Relaxed point defects in YZnAsO (R-3m)

Each is one defect in a periodic cell, named by the atoms that it adds and removes. Nearby atoms may have rearranged, and its site needn't be the most stable one. Unless it was free, the lattice is the bulk crystal's, which may come from another functional.

One O vacancy (As14O13Y14Zn14, charge +2), loosely relaxed in r2SCAN:
55
Lattice="-9.8731 -3.4201 0 -7.8985 6.8403 0 -1.9746 -1.14 -10.2976" pbc="T T T"
Zn -3.961 -0.019 -9.455
Zn -9.88 3.437 -9.458
Zn -9.862 -3.421 -9.396
Zn -15.779 -0.029 -9.441
Zn -11.857 0.018 -9.382
Zn -13.845 3.409 -9.433
Zn -7.911 0.018 -9.341
As -11.863 -2.277 -8.619
As -7.895 -2.276 -8.561
As -17.762 1.125 -8.624
As -5.898 1.129 -8.56
As -13.834 1.156 -8.577
As -9.886 1.184 -8.563
As -11.864 4.554 -8.613
Y -9.87 5.7 -6.749
Y -5.915 -1.154 -6.532
Y -13.812 -1.148 -6.539
Y -9.893 -1.141 -6.538
Y -15.798 2.269 -6.54
Y -11.849 2.295 -6.534
Y -7.894 2.303 -6.539
O -11.86 -0.052 -6.007
O -7.907 -0.003 -6.028
O -13.774 3.429 -5.996
O -5.948 3.445 -6.007
O -10.022 -3.514 -5.861
O -9.881 3.596 -5.857
O -3.775 -0.1 -5.847
O -9.838 -1.116 -4.315
O -5.972 -1.102 -4.313
O -11.838 2.191 -4.316
O -7.902 2.233 -4.315
O -15.733 2.334 -4.321
O -4.037 2.302 -4.317
Y -11.886 -0.053 -3.773
Y -7.908 -0.002 -3.786
Y -13.767 3.411 -3.768
Y -5.95 3.466 -3.772
Y -9.629 -3.284 -3.662
Y -4.188 0.129 -3.659
Y -9.876 3.144 -3.664
As -7.948 4.586 -1.854
As -1.976 1.071 -1.85
As -11.802 4.572 -1.839
As -7.824 -2.271 -1.702
As -13.814 1.121 -1.741
As -9.894 1.074 -1.692
As -5.976 1.19 -1.669
Zn -9.87 -1.211 -0.901
Zn -5.856 -1.107 -0.88
Zn -15.799 2.256 -0.932
Zn -11.862 2.297 -0.896
Zn -7.961 2.33 -0.879
Zn -3.919 2.267 -0.899
Zn -9.875 5.693 -0.885

One As vacancy (As13O14Y14Zn14, charge +1), loosely relaxed in r2SCAN:
55
Lattice="-9.8731 -3.4201 0 -7.8985 6.8403 0 -1.9746 -1.14 -10.2976" pbc="T T T"
Zn -9.813 -3.435 -9.396
Zn -3.95 -0.362 -9.388
Zn -11.888 -0.059 -9.409
Zn -15.771 -0.004 -9.42
Zn -7.925 0.099 -9.405
Zn -13.555 3.622 -9.404
Zn -10.167 3.571 -9.407
As -11.9 -2.39 -8.59
As -7.811 -2.219 -8.591
As -5.819 1.07 -8.59
As -9.966 1.227 -8.591
As -13.789 1.256 -8.591
As -7.991 4.502 -8.591
Y -13.813 -1.152 -6.556
Y -15.787 2.285 -6.555
Y -7.908 2.287 -6.551
Y -9.872 -1.147 -6.528
Y -5.984 -1.097 -6.487
Y -11.853 2.216 -6.493
Y -9.813 5.728 -6.493
O -9.841 -3.423 -5.995
O -3.949 -0.092 -6.028
O -11.846 -0.021 -5.991
O -7.916 0.021 -5.983
O -5.919 3.417 -6.02
O -13.747 3.471 -6.028
O -9.954 3.457 -6.029
O -13.832 -1.171 -4.337
O -9.88 -1.142 -4.309
O -5.957 -1.118 -4.285
O -11.866 2.247 -4.288
O -15.761 2.286 -4.337
O -7.926 2.322 -4.335
O -9.837 5.716 -4.308
Y -3.943 -0.025 -3.771
Y -13.821 3.426 -3.776
Y -9.899 3.43 -3.768
Y -5.922 3.408 -3.786
Y -9.853 -3.415 -3.744
Y -11.857 -0.032 -3.744
Y -7.923 0.016 -3.732
As -7.887 -2.287 -1.713
As -13.822 1.131 -1.724
As -9.885 1.131 -1.725
As -1.974 1.1 -1.722
As -5.924 1.154 -1.732
As -11.821 4.578 -1.718
As -7.926 4.567 -1.723
Zn -9.884 -1.153 -0.891
Zn -5.908 -1.125 -0.891
Zn -15.805 2.263 -0.892
Zn -11.853 2.304 -0.893
Zn -7.904 2.288 -0.892
Zn -3.924 2.273 -0.887
Zn -9.866 5.703 -0.814

Y in place of one As atom (As13O14Y15Zn14, charge -5, atomic moments summing to 0.7 μB), loosely relaxed in r2SCAN:
56
Lattice="-9.8731 -3.4201 0 -7.8985 6.8403 0 -1.9746 -1.14 -10.2976" pbc="T T T"
Zn -13.833 4.178 -9.601
Zn -9.849 4.117 -9.547
Zn -10.008 -3.289 -9.383
Zn -15.568 0.136 -9.408
Zn -11.777 0.034 -9.311
Zn -8.036 0.357 -9.333
Zn -4.031 -0.555 -9.223
As -8.066 -2.029 -8.667
As -13.665 1.502 -8.666
As -5.846 1.234 -8.625
As -17.552 1.252 -8.599
As -12.048 -2.238 -8.473
As -10.055 1.578 -8.518
Y -11.886 4.002 -7.773
Y -9.603 5.729 -6.561
Y -9.873 -1.221 -6.527
Y -14.009 -0.936 -6.464
Y -6.144 -0.907 -6.546
Y -15.569 2.296 -6.5
Y -7.883 2.282 -6.518
Y -11.997 1.698 -6.223
O -3.924 -0.981 -6.104
O -13.551 3.484 -6.096
O -9.946 3.523 -6.065
O -9.728 -3.384 -6.008
O -8.13 0.07 -6.028
O -6.108 3.562 -6.034
O -11.791 -0.403 -5.898
O -9.73 5.787 -4.352
O -6.216 -1.3 -4.324
O -3.844 2.05 -4.285
O -8.038 2.355 -4.305
O -15.767 2.462 -4.301
O -9.824 -1.174 -4.244
O -11.645 2.132 -4.158
Y -4.115 -0.147 -4.042
Y -13.753 3.279 -3.853
Y -7.894 0.067 -3.792
Y -5.877 3.294 -3.835
Y -9.885 3.513 -3.841
Y -9.806 -3.396 -3.744
Y -11.902 -0.207 -3.648
As -11.898 4.59 -1.967
As -7.808 4.518 -1.861
As -7.956 -2.255 -1.65
As -1.983 0.984 -1.706
As -13.769 1.102 -1.731
As -5.929 1.185 -1.73
As -9.854 1.095 -1.628
Zn -5.951 -1.114 -1.006
Zn -3.873 2.218 -0.863
Zn -15.725 2.269 -0.936
Zn -11.797 2.387 -0.947
Zn -7.913 2.338 -0.814
Zn -10.025 -1.193 -0.742
Zn -9.853 5.506 -0.718

Zn in place of one As atom (As13O14Y14Zn15, charge -1), relaxed in r2SCAN:
56
Lattice="-9.8731 -3.4201 0 -7.8985 6.8403 0 -1.9746 -1.14 -10.2976" pbc="T T T"
Zn -3.837 -0.127 -9.585
Zn -9.885 -3.448 -9.414
Zn -15.692 -0.069 -9.418
Zn -11.824 0.031 -9.421
Zn -7.924 0.079 -9.41
Zn -9.898 3.687 -9.414
Zn -13.791 3.607 -9.336
As -11.87 -2.289 -8.615
As -7.981 -2.225 -8.586
As -5.803 1.005 -8.631
As -17.663 1.095 -8.582
As -13.795 1.208 -8.597
As -9.917 1.305 -8.625
Zn -11.863 4.563 -8.436
Y -9.901 5.648 -6.557
Y -5.915 -1.21 -6.537
Y -13.815 -1.148 -6.539
Y -9.886 -1.149 -6.55
Y -15.815 2.267 -6.534
Y -11.862 2.343 -6.526
Y -7.892 2.253 -6.529
O -9.868 -3.422 -6.014
O -11.848 -0.035 -6.014
O -7.928 -0.009 -6.023
O -3.953 0.028 -5.995
O -13.896 3.368 -5.951
O -9.798 3.364 -5.959
O -5.922 3.387 -6.014
O -5.954 -1.154 -4.323
O -13.839 -1.119 -4.316
O -9.877 -1.135 -4.328
O -15.829 2.243 -4.309
O -7.871 2.235 -4.307
O -11.859 2.273 -4.316
O -9.897 5.67 -4.34
Y -9.894 -3.456 -3.79
Y -11.857 -0.013 -3.79
Y -7.907 -0.024 -3.787
Y -3.953 -0.029 -3.785
Y -9.877 3.414 -3.751
Y -5.939 3.399 -3.771
Y -13.844 3.399 -3.745
As -1.968 1.083 -1.828
As -11.859 4.563 -1.806
As -7.928 4.586 -1.778
As -7.908 -2.308 -1.739
As -13.807 1.117 -1.729
As -9.889 1.14 -1.744
As -5.941 1.12 -1.732
Zn -5.914 -1.169 -0.886
Zn -9.883 -1.135 -0.944
Zn -15.798 2.24 -0.896
Zn -3.922 2.242 -0.945
Zn -11.853 2.34 -0.88
Zn -7.901 2.331 -0.914
Zn -9.917 5.669 -0.682

Zn in place of one As atom (As13O14Y14Zn15, charge -2, atomic moments summing to 0.6 μB), loosely relaxed in r2SCAN:
56
Lattice="-9.8731 -3.4201 0 -7.8985 6.8403 0 -1.9746 -1.14 -10.2976" pbc="T T T"
Zn -9.918 -3.432 -9.417
Zn -3.917 -0.137 -9.448
Zn -15.751 -0.029 -9.417
Zn -11.828 0.04 -9.421
Zn -7.902 0 -9.415
Zn -9.949 3.571 -9.359
Zn -13.745 3.556 -9.332
As -11.885 -2.257 -8.612
As -7.958 -2.283 -8.594
As -17.717 1.125 -8.588
As -5.881 1.093 -8.609
As -13.815 1.177 -8.597
As -9.866 1.203 -8.607
Zn -11.851 4.565 -8.424
Y -5.872 -1.194 -6.584
Y -9.876 -1.143 -6.57
Y -11.847 2.363 -6.58
Y -9.93 5.655 -6.597
Y -13.818 -1.126 -6.544
Y -15.816 2.278 -6.543
Y -7.884 2.252 -6.547
O -9.861 -3.414 -6.01
O -11.844 -0.042 -6.017
O -7.917 -0.011 -6.025
O -3.948 0.07 -5.977
O -13.895 3.368 -5.964
O -9.785 3.361 -5.964
O -5.93 3.408 -6.008
O -9.899 5.68 -4.359
O -13.839 -1.097 -4.314
O -9.867 -1.133 -4.334
O -5.94 -1.149 -4.342
O -7.86 2.23 -4.315
O -15.828 2.257 -4.313
O -11.853 2.28 -4.341
Y -9.902 -3.451 -3.788
Y -11.848 -0.009 -3.796
Y -7.897 -0.026 -3.799
Y -3.943 -0.017 -3.774
Y -13.829 3.406 -3.765
Y -9.871 3.418 -3.764
Y -5.94 3.414 -3.767
As -1.971 1.09 -1.807
As -11.842 4.566 -1.813
As -7.92 4.572 -1.793
As -7.911 -2.303 -1.749
As -13.811 1.126 -1.738
As -9.872 1.137 -1.747
As -5.923 1.117 -1.737
Zn -5.908 -1.185 -0.893
Zn -9.906 -1.147 -0.918
Zn -15.813 2.243 -0.892
Zn -11.848 2.335 -0.89
Zn -7.88 2.325 -0.904
Zn -3.909 2.251 -0.919
Zn -9.889 5.673 -0.635
